Relaxed structures from a DFT study of the Ti adatom on Si/Ti-terminated FeB-type TiSi(010)

They can include metastable forms and reference structures, such as a clean host or a free molecule. Learned potentials proposed many of the starting structures, and made any amorphous part.

A slab (48 Si and 49 Ti atoms), relaxed in r2SCAN with the first 48 atoms held:
97
Lattice="9.9791 -6.5063 0 9.9791 6.5063 0 0 0 24" pbc="T T F"
Ti 10.619 -5.362 6.5
Si 9.257 -2.967 6.5
Si 14.246 -2.967 6.5
Ti 6.844 -2.109 6.5
Ti 11.834 -2.109 6.5
Si 3.217 0.286 6.5
Si 8.207 0.286 6.5
Si 13.196 0.286 6.5
Si 18.186 0.286 6.5
Ti 5.63 1.145 6.5
Ti 10.619 1.144 6.5
Ti 15.609 1.144 6.5
Si 9.257 3.539 6.5
Si 14.246 3.539 6.5
Ti 6.844 4.398 6.5
Ti 11.834 4.398 6.5
Ti 8.124 -4.398 8.316
Ti 13.114 -4.398 8.316
Si 5.712 -3.539 8.316
Si 10.701 -3.539 8.316
Ti 4.349 -1.145 8.316
Ti 9.339 -1.145 8.316
Ti 14.328 -1.144 8.316
Si 1.773 -0.286 8.316
Si 6.762 -0.286 8.316
Si 11.752 -0.286 8.316
Si 16.741 -0.286 8.316
Ti 8.124 2.109 8.316
Ti 13.114 2.109 8.316
Si 5.712 2.967 8.316
Si 10.701 2.967 8.316
Ti 9.339 5.362 8.316
Ti 10.619 -5.362 10.131
Si 9.257 -2.967 10.131
Si 14.246 -2.967 10.131
Ti 6.844 -2.109 10.131
Ti 11.834 -2.109 10.131
Si 3.217 0.286 10.131
Si 8.207 0.286 10.131
Si 13.196 0.286 10.131
Si 18.186 0.286 10.131
Ti 5.63 1.145 10.131
Ti 10.619 1.144 10.131
Ti 15.609 1.144 10.131
Si 9.257 3.539 10.131
Si 14.246 3.539 10.131
Ti 6.844 4.398 10.131
Ti 11.834 4.398 10.131
Ti 13.107 -4.405 11.925
Si 6.753 -0.296 11.942
Si 11.728 -0.262 11.938
Si 16.735 -0.282 11.943
Ti 8.125 2.117 11.948
Si 5.72 2.966 11.932
Ti 9.34 5.369 11.948
Ti 8.14 -4.389 11.978
Si 5.723 -3.546 11.957
Si 10.683 -3.536 11.952
Ti 4.346 -1.16 11.959
Ti 9.326 -1.164 11.956
Ti 14.321 -1.147 11.956
Si 1.773 -0.29 11.952
Ti 13.116 2.098 11.952
Si 10.695 2.978 11.959
Si 14.276 -3.03 13.73
Ti 11.895 -2.098 13.678
Si 3.207 0.293 13.749
Si 8.177 0.298 13.718
Si 18.137 0.275 13.745
Ti 10.624 -5.336 13.784
Ti 6.867 -2.113 13.82
Si 13.151 0.264 13.756
Ti 5.624 1.148 13.768
Ti 15.573 1.125 13.809
Ti 10.59 1.179 13.815
Si 14.267 3.5 13.761
Si 9.266 3.586 13.777
Ti 6.829 4.399 13.789
Ti 11.861 4.401 13.809
Si 9.364 -2.985 13.89
Ti 12.951 -4.382 15.448
Ti 14.328 -1.192 15.409
Ti 4.45 -1.14 15.398
Ti 9.35 -1.018 15.438
Ti 8.031 2.138 15.404
Ti 13.027 2.081 15.431
Ti 8.164 -4.466 15.526
Ti 9.411 5.488 15.497
Si 5.557 -3.541 15.692
Si 1.996 -0.404 15.74
Si 11.842 -0.35 15.736
Si 16.857 -0.284 15.667
Si 6.893 -0.201 15.657
Si 5.523 2.979 15.674
Si 10.517 3.039 15.705
Ti 10.933 -2.895 16.071
Si 10.468 -5.319 16.475

A slab (48 Si and 49 Ti atoms), relaxed in r2SCAN with the first 48 atoms held:
97
Lattice="9.9791 -6.5063 0 9.9791 6.5063 0 0 0 24" pbc="T T F"
Ti 10.619 -5.362 6.5
Si 9.257 -2.967 6.5
Si 14.246 -2.967 6.5
Ti 6.844 -2.109 6.5
Ti 11.834 -2.109 6.5
Si 3.217 0.286 6.5
Si 8.207 0.286 6.5
Si 13.196 0.286 6.5
Si 18.186 0.286 6.5
Ti 5.63 1.145 6.5
Ti 10.619 1.144 6.5
Ti 15.609 1.144 6.5
Si 9.257 3.539 6.5
Si 14.246 3.539 6.5
Ti 6.844 4.398 6.5
Ti 11.834 4.398 6.5
Ti 8.124 -4.398 8.316
Ti 13.114 -4.398 8.316
Si 5.712 -3.539 8.316
Si 10.701 -3.539 8.316
Ti 4.349 -1.145 8.316
Ti 9.339 -1.145 8.316
Ti 14.328 -1.144 8.316
Si 1.773 -0.286 8.316
Si 6.762 -0.286 8.316
Si 11.752 -0.286 8.316
Si 16.741 -0.286 8.316
Ti 8.124 2.109 8.316
Ti 13.114 2.109 8.316
Si 5.712 2.967 8.316
Si 10.701 2.967 8.316
Ti 9.339 5.362 8.316
Ti 10.619 -5.362 10.131
Si 9.257 -2.967 10.131
Si 14.246 -2.967 10.131
Ti 6.844 -2.109 10.131
Ti 11.834 -2.109 10.131
Si 3.217 0.286 10.131
Si 8.207 0.286 10.131
Si 13.196 0.286 10.131
Si 18.186 0.286 10.131
Ti 5.63 1.145 10.131
Ti 10.619 1.144 10.131
Ti 15.609 1.144 10.131
Si 9.257 3.539 10.131
Si 14.246 3.539 10.131
Ti 6.844 4.398 10.131
Ti 11.834 4.398 10.131
Ti 13.11 -4.392 11.935
Si 10.682 -3.531 11.948
Ti 4.358 -1.129 11.949
Ti 14.318 -1.145 11.936
Si 1.796 -0.297 11.928
Si 16.712 -0.279 11.937
Si 5.726 2.958 11.928
Ti 9.337 5.369 11.948
Ti 8.114 -4.389 11.953
Si 5.702 -3.531 11.955
Ti 9.33 -1.184 11.982
Si 6.774 -0.291 11.959
Si 11.739 -0.286 11.957
Ti 8.137 2.096 11.971
Ti 13.108 2.095 11.952
Si 10.707 2.991 11.963
Ti 10.569 -5.411 13.652
Si 14.303 -2.97 13.712
Si 18.108 0.281 13.727
Si 14.226 3.571 13.739
Ti 6.862 -2.115 13.809
Ti 11.842 -2.123 13.788
Si 8.218 0.236 13.786
Si 3.196 0.339 13.756
Si 13.171 0.258 13.76
Ti 5.651 1.152 13.789
Ti 10.59 1.175 13.811
Ti 15.553 1.161 13.821
Si 9.266 3.569 13.766
Ti 6.86 4.399 13.754
Si 9.341 -3.079 13.89
Ti 11.83 4.486 13.851
Ti 7.862 -4.394 15.413
Ti 4.398 -1.072 15.42
Ti 8.067 2.122 15.423
Ti 13.015 2.153 15.385
Ti 9.404 5.477 15.415
Ti 13.112 -4.252 15.478
Ti 9.465 -1.207 15.501
Ti 14.245 -1.216 15.51
Si 5.621 3.029 15.644
Si 5.454 -3.456 15.689
Si 6.937 -0.266 15.697
Si 16.847 -0.329 15.665
Si 11.805 -0.073 15.73
Si 1.857 -0.042 15.733
Si 10.53 3.084 15.691
Ti 10.496 -4.194 16.033
Si 11.903 -2.226 16.495

A slab (48 Si and 49 Ti atoms), relaxed in r2SCAN with the first 48 atoms held:
97
Lattice="9.9791 -6.5063 0 9.9791 6.5063 0 0 0 24" pbc="T T F"
Ti 10.619 -5.362 6.5
Si 9.257 -2.967 6.5
Si 14.246 -2.967 6.5
Ti 6.844 -2.109 6.5
Ti 11.834 -2.109 6.5
Si 3.217 0.286 6.5
Si 8.207 0.286 6.5
Si 13.196 0.286 6.5
Si 18.186 0.286 6.5
Ti 5.63 1.145 6.5
Ti 10.619 1.144 6.5
Ti 15.609 1.144 6.5
Si 9.257 3.539 6.5
Si 14.246 3.539 6.5
Ti 6.844 4.398 6.5
Ti 11.834 4.398 6.5
Ti 8.124 -4.398 8.316
Ti 13.114 -4.398 8.316
Si 5.712 -3.539 8.316
Si 10.701 -3.539 8.316
Ti 4.349 -1.145 8.316
Ti 9.339 -1.145 8.316
Ti 14.328 -1.144 8.316
Si 1.773 -0.286 8.316
Si 6.762 -0.286 8.316
Si 11.752 -0.286 8.316
Si 16.741 -0.286 8.316
Ti 8.124 2.109 8.316
Ti 13.114 2.109 8.316
Si 5.712 2.967 8.316
Si 10.701 2.967 8.316
Ti 9.339 5.362 8.316
Ti 10.619 -5.362 10.131
Si 9.257 -2.967 10.131
Si 14.246 -2.967 10.131
Ti 6.844 -2.109 10.131
Ti 11.834 -2.109 10.131
Si 3.217 0.286 10.131
Si 8.207 0.286 10.131
Si 13.196 0.286 10.131
Si 18.186 0.286 10.131
Ti 5.63 1.145 10.131
Ti 10.619 1.144 10.131
Ti 15.609 1.144 10.131
Si 9.257 3.539 10.131
Si 14.246 3.539 10.131
Ti 6.844 4.398 10.131
Ti 11.834 4.398 10.131
Ti 8.126 -4.396 11.944
Ti 13.121 -4.405 11.941
Si 5.72 -3.542 11.95
Si 10.707 -3.54 11.947
Ti 9.338 -1.147 11.939
Si 6.758 -0.287 11.946
Si 11.746 -0.28 11.948
Si 16.732 -0.287 11.944
Ti 13.115 2.107 11.95
Si 5.712 2.967 11.949
Si 10.698 2.97 11.949
Ti 9.339 5.36 11.945
Ti 4.346 -1.151 11.957
Ti 14.326 -1.152 11.958
Si 1.774 -0.281 11.955
Ti 8.125 2.11 11.951
Si 9.279 -2.959 13.736
Si 8.191 0.288 13.734
Si 13.176 0.281 13.747
Si 18.148 0.281 13.729
Si 14.277 3.52 13.746
Ti 10.619 -5.333 13.825
Si 14.254 -2.999 13.759
Ti 6.853 -2.1 13.813
Ti 11.856 -2.096 13.791
Si 3.203 0.29 13.758
Ti 5.628 1.15 13.796
Ti 15.585 1.148 13.807
Ti 10.6 1.163 13.807
Si 9.273 3.561 13.76
Ti 6.834 4.404 13.806
Ti 11.869 4.396 13.787
Ti 8.152 -4.383 15.444
Ti 12.988 -4.388 15.445
Ti 4.453 -1.133 15.398
Ti 9.4 -1.103 15.395
Ti 14.411 -1.129 15.412
Ti 8.051 2.135 15.409
Ti 13.041 2.132 15.421
Ti 9.419 5.427 15.435
Si 5.546 -3.521 15.691
Si 10.625 -3.383 15.714
Si 1.936 -0.379 15.747
Si 11.919 -0.25 15.676
Si 6.938 -0.238 15.679
Si 16.9 -0.235 15.685
Si 5.532 2.986 15.687
Si 10.548 3.029 15.686
Ti 10.292 -5.473 16.898

A slab (48 Si and 49 Ti atoms), relaxed in r2SCAN with the first 48 atoms held:
97
Lattice="9.9791 -6.5063 0 9.9791 6.5063 0 0 0 24" pbc="T T F"
Ti 10.619 -5.362 6.5
Si 9.257 -2.967 6.5
Si 14.246 -2.967 6.5
Ti 6.844 -2.109 6.5
Ti 11.834 -2.109 6.5
Si 3.217 0.286 6.5
Si 8.207 0.286 6.5
Si 13.196 0.286 6.5
Si 18.186 0.286 6.5
Ti 5.63 1.145 6.5
Ti 10.619 1.144 6.5
Ti 15.609 1.144 6.5
Si 9.257 3.539 6.5
Si 14.246 3.539 6.5
Ti 6.844 4.398 6.5
Ti 11.834 4.398 6.5
Ti 8.124 -4.398 8.316
Ti 13.114 -4.398 8.316
Si 5.712 -3.539 8.316
Si 10.701 -3.539 8.316
Ti 4.349 -1.145 8.316
Ti 9.339 -1.145 8.316
Ti 14.328 -1.144 8.316
Si 1.773 -0.286 8.316
Si 6.762 -0.286 8.316
Si 11.752 -0.286 8.316
Si 16.741 -0.286 8.316
Ti 8.124 2.109 8.316
Ti 13.114 2.109 8.316
Si 5.712 2.967 8.316
Si 10.701 2.967 8.316
Ti 9.339 5.362 8.316
Ti 10.619 -5.362 10.131
Si 9.257 -2.967 10.131
Si 14.246 -2.967 10.131
Ti 6.844 -2.109 10.131
Ti 11.834 -2.109 10.131
Si 3.217 0.286 10.131
Si 8.207 0.286 10.131
Si 13.196 0.286 10.131
Si 18.186 0.286 10.131
Ti 5.63 1.145 10.131
Ti 10.619 1.144 10.131
Ti 15.609 1.144 10.131
Si 9.257 3.539 10.131
Si 14.246 3.539 10.131
Ti 6.844 4.398 10.131
Ti 11.834 4.398 10.131
Ti 8.11 -4.393 11.872
Ti 13.105 -4.403 11.95
Si 10.668 -3.521 11.928
Ti 14.336 -1.136 11.923
Si 1.801 -0.329 11.924
Si 11.722 -0.293 11.942
Si 5.72 2.967 11.942
Si 5.715 -3.521 11.956
Ti 4.363 -1.152 11.969
Ti 9.312 -1.189 12.007
Si 6.777 -0.284 11.973
Si 16.767 -0.255 11.962
Ti 8.125 2.105 11.975
Ti 13.11 2.092 11.963
Si 10.698 2.985 11.964
Ti 9.314 5.394 11.988
Ti 10.639 -5.41 13.59
Si 14.269 -2.947 13.712
Ti 11.79 -2.14 13.739
Ti 15.507 1.15 13.714
Ti 6.839 -2.109 13.836
Si 13.134 0.199 13.753
Si 3.198 0.286 13.775
Si 8.197 0.29 13.824
Ti 5.632 1.158 13.809
Ti 10.6 1.152 13.819
Si 14.239 3.523 13.774
Si 9.272 3.572 13.757
Ti 11.837 4.439 13.846
Ti 6.834 4.454 13.754
Si 9.242 -3.173 13.862
Si 18.097 0.502 13.902
Ti 13.012 -4.296 15.406
Ti 9.429 -1.245 15.441
Ti 13.035 2.062 15.408
Ti 14.333 -1.203 15.528
Ti 4.393 -1.135 15.459
Ti 8.03 2.253 15.501
Ti 9.286 5.426 15.468
Si 5.501 -3.569 15.72
Si 6.913 -0.246 15.723
Si 11.797 -0.189 15.734
Si 1.775 -0.058 15.721
Si 5.513 2.924 15.694
Si 10.554 3.051 15.676
Ti 10.14 -4.382 15.936
Ti 16.731 0.538 16.025
Si 11.654 -2.41 16.406
Si 16.919 -1.899 16.426

A slab (48 Si and 49 Ti atoms), relaxed in r2SCAN with the first 48 atoms held:
97
Lattice="9.9791 -6.5063 0 9.9791 6.5063 0 0 0 24" pbc="T T F"
Ti 10.619 -5.362 6.5
Si 9.257 -2.967 6.5
Si 14.246 -2.967 6.5
Ti 6.844 -2.109 6.5
Ti 11.834 -2.109 6.5
Si 3.217 0.286 6.5
Si 8.207 0.286 6.5
Si 13.196 0.286 6.5
Si 18.186 0.286 6.5
Ti 5.63 1.145 6.5
Ti 10.619 1.144 6.5
Ti 15.609 1.144 6.5
Si 9.257 3.539 6.5
Si 14.246 3.539 6.5
Ti 6.844 4.398 6.5
Ti 11.834 4.398 6.5
Ti 8.124 -4.398 8.316
Ti 13.114 -4.398 8.316
Si 5.712 -3.539 8.316
Si 10.701 -3.539 8.316
Ti 4.349 -1.145 8.316
Ti 9.339 -1.145 8.316
Ti 14.328 -1.144 8.316
Si 1.773 -0.286 8.316
Si 6.762 -0.286 8.316
Si 11.752 -0.286 8.316
Si 16.741 -0.286 8.316
Ti 8.124 2.109 8.316
Ti 13.114 2.109 8.316
Si 5.712 2.967 8.316
Si 10.701 2.967 8.316
Ti 9.339 5.362 8.316
Ti 10.619 -5.362 10.131
Si 9.257 -2.967 10.131
Si 14.246 -2.967 10.131
Ti 6.844 -2.109 10.131
Ti 11.834 -2.109 10.131
Si 3.217 0.286 10.131
Si 8.207 0.286 10.131
Si 13.196 0.286 10.131
Si 18.186 0.286 10.131
Ti 5.63 1.145 10.131
Ti 10.619 1.144 10.131
Ti 15.609 1.144 10.131
Si 9.257 3.539 10.131
Si 14.246 3.539 10.131
Ti 6.844 4.398 10.131
Ti 11.834 4.398 10.131
Ti 8.126 -4.39 11.948
Ti 13.125 -4.398 11.936
Si 5.688 -3.55 11.928
Si 10.73 -3.532 11.937
Ti 4.354 -1.139 11.935
Si 1.758 -0.295 11.928
Si 6.781 -0.278 11.948
Ti 13.105 2.124 11.949
Ti 14.334 -1.158 11.952
Ti 9.35 -1.136 11.953
Si 11.761 -0.278 11.956
Si 16.735 -0.262 11.963
Ti 8.133 2.069 11.982
Si 5.725 2.967 11.957
Si 10.689 2.962 11.959
Ti 9.326 5.35 11.971
Si 9.334 -2.973 13.727
Ti 6.894 -2.158 13.652
Si 3.16 0.283 13.712
Si 13.216 0.318 13.739
Ti 10.604 -5.361 13.754
Si 14.271 -2.995 13.76
Ti 11.889 -2.092 13.821
Si 18.176 0.315 13.766
Ti 5.621 1.13 13.787
Ti 10.602 1.138 13.808
Si 9.245 3.489 13.785
Si 14.267 3.592 13.756
Ti 6.873 4.428 13.811
Ti 11.812 4.405 13.789
Si 8.123 0.174 13.89
Ti 15.612 1.233 13.851
Ti 8.059 -4.282 15.415
Ti 9.603 -1.142 15.413
Ti 14.428 -1.1 15.386
Ti 13.065 2.181 15.42
Ti 9.397 5.376 15.423
Ti 4.352 -0.999 15.477
Ti 3.218 2.038 15.51
Ti 7.999 2.046 15.5
Si 1.864 -0.224 15.644
Si 10.595 -3.584 15.665
Si 5.627 -3.295 15.733
Si 12.01 -0.203 15.69
Si 16.913 -0.169 15.691
Si 10.526 2.987 15.698
Si 5.658 3.18 15.73
Ti 6.967 -0.941 16.032
Si 5.561 1.027 16.494

A slab (96 Si and 96 Ti atoms), relaxed in r2SCAN with the first 96 atoms held:
192
Lattice="9.9791 -13.0126 0 9.9791 13.0126 0 0 0 24" pbc="T T F"
Ti 10.619 -11.868 6.5
Si 9.257 -9.473 6.5
Ti 6.844 -8.615 6.5
Ti 11.834 -8.615 6.5
Si 8.207 -6.22 6.5
Si 13.196 -6.22 6.5
Ti 5.63 -5.362 6.5
Ti 10.619 -5.362 6.5
Ti 15.609 -5.362 6.5
Si 4.267 -2.967 6.5
Si 9.257 -2.967 6.5
Si 14.246 -2.967 6.5
Ti 1.854 -2.109 6.5
Ti 6.844 -2.109 6.5
Ti 11.834 -2.109 6.5
Ti 16.823 -2.109 6.5
Si 3.217 0.286 6.5
Si 8.207 0.286 6.5
Si 13.196 0.286 6.5
Si 18.186 0.286 6.5
Ti 5.63 1.144 6.5
Ti 10.619 1.144 6.5
Ti 15.609 1.144 6.5
Si 4.267 3.539 6.5
Si 9.257 3.539 6.5
Si 14.246 3.539 6.5
Ti 6.844 4.398 6.5
Ti 11.834 4.398 6.5
Si 8.207 6.792 6.5
Si 13.196 6.792 6.5
Ti 10.619 7.651 6.5
Si 9.257 10.046 6.5
Si 10.701 -10.046 8.316
Ti 9.339 -7.651 8.316
Si 6.762 -6.792 8.316
Si 11.752 -6.792 8.316
Ti 8.124 -4.398 8.316
Ti 13.114 -4.398 8.316
Si 5.712 -3.539 8.316
Si 10.701 -3.539 8.316
Si 15.691 -3.539 8.316
Ti 4.349 -1.145 8.316
Ti 9.339 -1.145 8.316
Ti 14.328 -1.145 8.316
Si 1.773 -0.286 8.316
Si 6.762 -0.286 8.316
Si 11.752 -0.286 8.316
Si 16.741 -0.286 8.316
Ti 3.135 2.109 8.316
Ti 8.124 2.109 8.316
Ti 13.114 2.109 8.316
Ti 18.104 2.109 8.316
Si 5.712 2.967 8.316
Si 10.701 2.967 8.316
Si 15.691 2.967 8.316
Ti 4.349 5.362 8.316
Ti 9.339 5.362 8.316
Ti 14.328 5.362 8.316
Si 6.762 6.22 8.316
Si 11.752 6.22 8.316
Ti 8.124 8.615 8.316
Ti 13.114 8.615 8.316
Si 10.701 9.473 8.316
Ti 9.339 11.868 8.316
Ti 10.619 -11.868 10.131
Si 9.257 -9.473 10.131
Ti 6.844 -8.615 10.131
Ti 11.834 -8.615 10.131
Si 8.207 -6.22 10.131
Si 13.196 -6.22 10.131
Ti 5.63 -5.362 10.131
Ti 10.619 -5.362 10.131
Ti 15.609 -5.362 10.131
Si 4.267 -2.967 10.131
Si 9.257 -2.967 10.131
Si 14.246 -2.967 10.131
Ti 1.854 -2.109 10.131
Ti 6.844 -2.109 10.131
Ti 11.834 -2.109 10.131
Ti 16.823 -2.109 10.131
Si 3.217 0.286 10.131
Si 8.207 0.286 10.131
Si 13.196 0.286 10.131
Si 18.186 0.286 10.131
Ti 5.63 1.144 10.131
Ti 10.619 1.144 10.131
Ti 15.609 1.144 10.131
Si 4.267 3.539 10.131
Si 9.257 3.539 10.131
Si 14.246 3.539 10.131
Ti 6.844 4.398 10.131
Ti 11.834 4.398 10.131
Si 8.207 6.792 10.131
Si 13.196 6.792 10.131
Ti 10.619 7.651 10.131
Si 9.257 10.046 10.131
Si 10.706 -10.044 11.95
Ti 9.336 -7.655 11.949
Si 6.757 -6.791 11.95
Si 11.747 -6.791 11.95
Ti 8.127 -4.401 11.949
Ti 13.117 -4.401 11.949
Si 5.717 -3.538 11.95
Si 10.706 -3.538 11.95
Si 15.696 -3.538 11.95
Ti 4.347 -1.148 11.949
Ti 9.336 -1.148 11.949
Ti 14.326 -1.148 11.949
Si 1.768 -0.285 11.95
Si 6.757 -0.285 11.95
Si 11.747 -0.285 11.95
Si 16.736 -0.285 11.95
Ti 3.138 2.105 11.949
Ti 8.127 2.105 11.949
Ti 13.117 2.105 11.949
Ti 18.106 2.105 11.949
Si 5.717 2.969 11.95
Si 10.706 2.969 11.95
Si 15.696 2.969 11.95
Ti 4.347 5.358 11.949
Ti 9.336 5.358 11.949
Ti 14.326 5.358 11.949
Si 6.757 6.222 11.95
Si 11.747 6.222 11.95
Ti 8.127 8.611 11.949
Ti 13.117 8.611 11.949
Si 10.706 9.475 11.95
Ti 9.336 11.864 11.949
Si 9.273 -9.474 13.744
Si 8.191 -6.221 13.744
Si 13.18 -6.221 13.744
Si 4.283 -2.968 13.744
Si 9.273 -2.968 13.744
Si 14.262 -2.968 13.744
Si 3.201 0.285 13.744
Si 8.191 0.285 13.744
Si 13.18 0.285 13.744
Si 18.17 0.285 13.744
Si 4.283 3.538 13.744
Si 9.273 3.538 13.744
Si 14.262 3.538 13.744
Si 8.191 6.791 13.744
Si 13.18 6.791 13.744
Si 9.273 10.044 13.744
Ti 10.6 -11.856 13.812
Ti 6.863 -8.603 13.812
Ti 11.852 -8.603 13.812
Ti 5.611 -5.35 13.812
Ti 10.6 -5.35 13.812
Ti 15.59 -5.35 13.812
Ti 1.873 -2.096 13.812
Ti 6.863 -2.097 13.812
Ti 11.852 -2.097 13.812
Ti 16.842 -2.097 13.812
Ti 5.611 1.157 13.812
Ti 10.6 1.157 13.812
Ti 15.59 1.157 13.812
Ti 6.863 4.41 13.812
Ti 11.852 4.41 13.812
Ti 10.6 7.663 13.812
Ti 9.415 -7.625 15.412
Ti 8.048 -4.372 15.412
Ti 13.038 -4.372 15.412
Ti 4.425 -1.119 15.412
Ti 9.415 -1.119 15.412
Ti 14.404 -1.119 15.412
Ti 3.059 2.135 15.412
Ti 8.048 2.135 15.412
Ti 13.038 2.135 15.412
Ti 18.027 2.135 15.412
Ti 4.425 5.388 15.412
Ti 9.415 5.388 15.412
Ti 14.404 5.388 15.412
Ti 8.048 8.641 15.412
Ti 13.038 8.641 15.412
Ti 9.415 11.894 15.412
Si 10.527 -10.002 15.682
Si 6.936 -6.749 15.682
Si 11.926 -6.749 15.682
Si 5.538 -3.496 15.682
Si 10.527 -3.496 15.682
Si 15.517 -3.496 15.682
Si 1.946 -0.243 15.682
Si 6.936 -0.243 15.682
Si 11.926 -0.243 15.682
Si 16.915 -0.243 15.682
Si 5.538 3.01 15.682
Si 10.527 3.01 15.682
Si 15.517 3.01 15.682
Si 6.936 6.263 15.682
Si 11.926 6.263 15.682
Si 10.527 9.516 15.682

A slab (96 Si and 97 Ti atoms), relaxed in r2SCAN with the first 96 atoms held:
193
Lattice="9.9791 -13.0126 0 9.9791 13.0126 0 0 0 24" pbc="T T F"
Ti 10.619 -11.868 6.5
Si 9.257 -9.473 6.5
Ti 6.844 -8.615 6.5
Ti 11.834 -8.615 6.5
Si 8.207 -6.22 6.5
Si 13.196 -6.22 6.5
Ti 5.63 -5.362 6.5
Ti 10.619 -5.362 6.5
Ti 15.609 -5.362 6.5
Si 4.267 -2.967 6.5
Si 9.257 -2.967 6.5
Si 14.246 -2.967 6.5
Ti 1.854 -2.109 6.5
Ti 6.844 -2.109 6.5
Ti 11.834 -2.109 6.5
Ti 16.823 -2.109 6.5
Si 3.217 0.286 6.5
Si 8.207 0.286 6.5
Si 13.196 0.286 6.5
Si 18.186 0.286 6.5
Ti 5.63 1.144 6.5
Ti 10.619 1.144 6.5
Ti 15.609 1.144 6.5
Si 4.267 3.539 6.5
Si 9.257 3.539 6.5
Si 14.246 3.539 6.5
Ti 6.844 4.398 6.5
Ti 11.834 4.398 6.5
Si 8.207 6.792 6.5
Si 13.196 6.792 6.5
Ti 10.619 7.651 6.5
Si 9.257 10.046 6.5
Si 10.701 -10.046 8.316
Ti 9.339 -7.651 8.316
Si 6.762 -6.792 8.316
Si 11.752 -6.792 8.316
Ti 8.124 -4.398 8.316
Ti 13.114 -4.398 8.316
Si 5.712 -3.539 8.316
Si 10.701 -3.539 8.316
Si 15.691 -3.539 8.316
Ti 4.349 -1.145 8.316
Ti 9.339 -1.145 8.316
Ti 14.328 -1.145 8.316
Si 1.773 -0.286 8.316
Si 6.762 -0.286 8.316
Si 11.752 -0.286 8.316
Si 16.741 -0.286 8.316
Ti 3.135 2.109 8.316
Ti 8.124 2.109 8.316
Ti 13.114 2.109 8.316
Ti 18.104 2.109 8.316
Si 5.712 2.967 8.316
Si 10.701 2.967 8.316
Si 15.691 2.967 8.316
Ti 4.349 5.362 8.316
Ti 9.339 5.362 8.316
Ti 14.328 5.362 8.316
Si 6.762 6.22 8.316
Si 11.752 6.22 8.316
Ti 8.124 8.615 8.316
Ti 13.114 8.615 8.316
Si 10.701 9.473 8.316
Ti 9.339 11.868 8.316
Ti 10.619 -11.868 10.131
Si 9.257 -9.473 10.131
Ti 6.844 -8.615 10.131
Ti 11.834 -8.615 10.131
Si 8.207 -6.22 10.131
Si 13.196 -6.22 10.131
Ti 5.63 -5.362 10.131
Ti 10.619 -5.362 10.131
Ti 15.609 -5.362 10.131
Si 4.267 -2.967 10.131
Si 9.257 -2.967 10.131
Si 14.246 -2.967 10.131
Ti 1.854 -2.109 10.131
Ti 6.844 -2.109 10.131
Ti 11.834 -2.109 10.131
Ti 16.823 -2.109 10.131
Si 3.217 0.286 10.131
Si 8.207 0.286 10.131
Si 13.196 0.286 10.131
Si 18.186 0.286 10.131
Ti 5.63 1.144 10.131
Ti 10.619 1.144 10.131
Ti 15.609 1.144 10.131
Si 4.267 3.539 10.131
Si 9.257 3.539 10.131
Si 14.246 3.539 10.131
Ti 6.844 4.398 10.131
Ti 11.834 4.398 10.131
Si 8.207 6.792 10.131
Si 13.196 6.792 10.131
Ti 10.619 7.651 10.131
Si 9.257 10.046 10.131
Si 10.687 -10.041 11.95
Si 6.744 -6.799 11.943
Si 11.731 -6.778 11.933
Ti 8.117 -4.394 11.935
Ti 13.114 -4.414 11.946
Si 5.711 -3.534 11.943
Si 10.706 -3.54 11.948
Ti 9.343 -1.151 11.944
Ti 4.351 -1.144 11.942
Si 6.767 -0.289 11.945
Si 16.738 -0.281 11.945
Ti 3.135 2.106 11.925
Si 5.73 2.962 11.937
Ti 13.106 8.614 11.948
Ti 9.341 11.874 11.947
Ti 9.322 -7.668 11.955
Si 15.687 -3.546 11.956
Ti 14.328 -1.155 11.957
Si 1.776 -0.283 11.951
Si 11.75 -0.287 11.951
Ti 8.135 2.1 11.951
Ti 13.124 2.103 11.955
Ti 18.122 2.122 11.976
Si 10.71 2.97 11.951
Si 15.707 2.968 11.953
Ti 4.343 5.352 11.955
Ti 9.332 5.358 11.955
Ti 14.318 5.355 11.958
Si 6.754 6.221 11.952
Si 11.739 6.226 11.955
Ti 8.125 8.616 11.96
Si 10.688 9.484 11.962
Ti 11.906 -8.611 13.679
Si 8.161 -6.208 13.716
Si 4.28 -2.967 13.738
Si 9.27 -2.975 13.739
Si 3.218 0.305 13.743
Si 8.209 0.276 13.741
Si 13.184 0.277 13.747
Si 18.152 0.285 13.739
Si 4.313 3.472 13.734
Si 9.274 3.535 13.747
Si 13.166 6.795 13.75
Ti 10.633 -11.835 13.787
Ti 6.881 -8.616 13.814
Si 13.152 -6.249 13.752
Ti 10.59 -5.352 13.801
Ti 15.567 -5.375 13.82
Ti 5.588 -5.343 13.787
Si 14.238 -2.994 13.757
Ti 1.872 -2.092 13.802
Ti 6.857 -2.097 13.806
Ti 11.844 -2.102 13.817
Ti 16.806 -2.1 13.8
Ti 5.653 1.139 13.789
Ti 10.611 1.158 13.812
Ti 15.592 1.152 13.808
Si 14.276 3.529 13.75
Ti 6.856 4.4 13.814
Ti 11.857 4.409 13.818
Si 8.175 6.79 13.752
Ti 10.582 7.681 13.827
Si 9.256 10.095 13.782
Si 9.375 -9.482 13.885
Ti 9.342 -7.516 15.435
Ti 8.03 -4.375 15.402
Ti 13.016 -4.437 15.422
Ti 4.467 -1.11 15.393
Ti 9.432 -1.132 15.414
Ti 14.406 -1.13 15.417
Ti 8.049 2.127 15.416
Ti 13.051 2.128 15.418
Ti 4.354 5.312 15.407
Ti 9.401 5.385 15.417
Ti 14.383 5.377 15.415
Ti 8.03 8.638 15.416
Ti 13.026 8.653 15.412
Ti 2.986 2.126 15.453
Ti 18.163 2.057 15.518
Ti 9.422 12.005 15.494
Si 11.843 -6.869 15.733
Si 6.868 -6.713 15.653
Si 5.53 -3.505 15.676
Si 10.517 -3.519 15.681
Si 15.498 -3.516 15.687
Si 2.009 -0.399 15.736
Si 6.966 -0.255 15.682
Si 16.885 -0.252 15.667
Si 11.93 -0.243 15.685
Si 5.541 2.978 15.684
Si 10.532 3.011 15.685
Si 15.544 2.997 15.686
Si 6.907 6.245 15.686
Si 11.91 6.274 15.686
Si 10.513 9.561 15.704
Ti 10.932 -9.401 16.067
Si 10.482 -11.822 16.478
